Relaxed crystal structures

CuO (Pm-3m), relaxed in r2SCAN+U:
{"group": "Pm-3m", "cell": {"a": 3.904}, "sites": [["Cu", "3c", 0, 0.5, 0.5], ["O", "3d", 0.5, 0, 0]]}
